Relaxed crystal structures

V9W5Se24 (Pmm2), relaxed in r2SCAN:
{"group": "Pmm2", "cell": {"a": 12.799, "b": 10.113, "c": 5.837}, "sites": [["V", "2e", 0.2502, 0, 0], ["V", "1a", 0, 0, 1.0012], ["V", "2g", 0, 0.1722, 0.4886], ["W", "2g", 0, 0.3388, 0.0091], ["V", "1b", 0, 0.5, 0.5007], ["V", "1c", 0.5, 0, 0.0029], ["V", "2h", 0.5, 0.174, 0.5151], ["W", "2h", 0.5, 0.3395, 0.9985], ["W", "1d", 0.5, 0.5, 0.5009], ["Se", "2e", 0.1233, 0, 0.3344], ["Se", "4i", 0.1257, 0.3368, 0.3383], ["Se", "4i", 0.122, 0.1682, 0.8303], ["Se", "2f", 0.126, 0.5, 0.8291], ["Se", "2e", 0.3779, 0, 0.6685], ["Se", "4i", 0.3723, 0.3343, 0.67], ["Se", "4i", 0.3781, 0.1673, 0.1744], ["Se", "2f", 0.3706, 0.5, 0.1708]]}
